Relaxed surfaces of Ru (P63/mmc)

Miller indices refer to the conventional cell with roughly a = 2.7 Å, c = 4.3 Å. A slab's termination, or an adsorbate's site, needn't be the most stable one. Unless it was free, the lattice is the bulk crystal's, which may come from another functional.

A (0001) slab with CO added as an adsorbate (CORu16), relaxed in RPBE with the first 8 atoms held:
18
Lattice="5.47 0 0 -2.735 4.7372 0 0 0 20.8867" pbc="T T F"
Ru 1.368 0.79 6.029
Ru 4.103 0.79 6.029
Ru 0 3.158 6.029
Ru 2.735 3.158 6.029
Ru 0 1.579 8.106
Ru 2.735 1.579 8.106
Ru -1.368 3.948 8.106
Ru 1.368 3.948 8.106
Ru 1.372 0.788 10.269
Ru 4.099 0.788 10.269
Ru 0 3.163 10.269
Ru 2.735 3.159 10.265
Ru 2.735 1.576 12.329
Ru -1.362 3.953 12.329
Ru 1.361 3.953 12.329
Ru 0 1.581 12.492
C 0.002 1.574 14.385
O 0.002 1.566 15.55

A (0001) slab with CO added as an adsorbate (CORu16), relaxed in RPBE with the first 8 atoms held:
18
Lattice="5.47 0 0 -2.735 4.7372 0 0 0 20.8867" pbc="T T F"
Ru 1.368 0.79 6.029
Ru 4.103 0.79 6.029
Ru 0 3.158 6.029
Ru 2.735 3.158 6.029
Ru 0 1.579 8.106
Ru 2.735 1.579 8.106
Ru -1.368 3.948 8.106
Ru 1.368 3.948 8.106
Ru 1.37 0.795 10.265
Ru 4.105 0.789 10.27
Ru 0.007 3.156 10.265
Ru 2.733 3.155 10.265
Ru -1.365 3.948 12.312
Ru 0.027 1.593 12.395
Ru 2.715 1.593 12.395
Ru 1.371 3.92 12.395
C 4.105 0.789 13.811
O 4.104 0.788 15.008

A (0001) slab with CO added as an adsorbate (CORu16), relaxed in RPBE with the first 8 atoms held:
18
Lattice="5.47 0 0 -2.735 4.7372 0 0 0 20.8867" pbc="T T F"
Ru 1.368 0.79 6.029
Ru 4.103 0.79 6.029
Ru 0 3.158 6.029
Ru 2.735 3.158 6.029
Ru 0 1.579 8.106
Ru 2.735 1.579 8.106
Ru -1.368 3.948 8.106
Ru 1.368 3.948 8.106
Ru 0 3.158 10.214
Ru 1.358 0.784 10.276
Ru 4.112 0.784 10.276
Ru 2.735 3.169 10.276
Ru 2.735 1.579 12.324
Ru 0 1.578 12.391
Ru -1.369 3.948 12.391
Ru 1.369 3.948 12.391
C 0 0 13.866
O 0 0 15.057
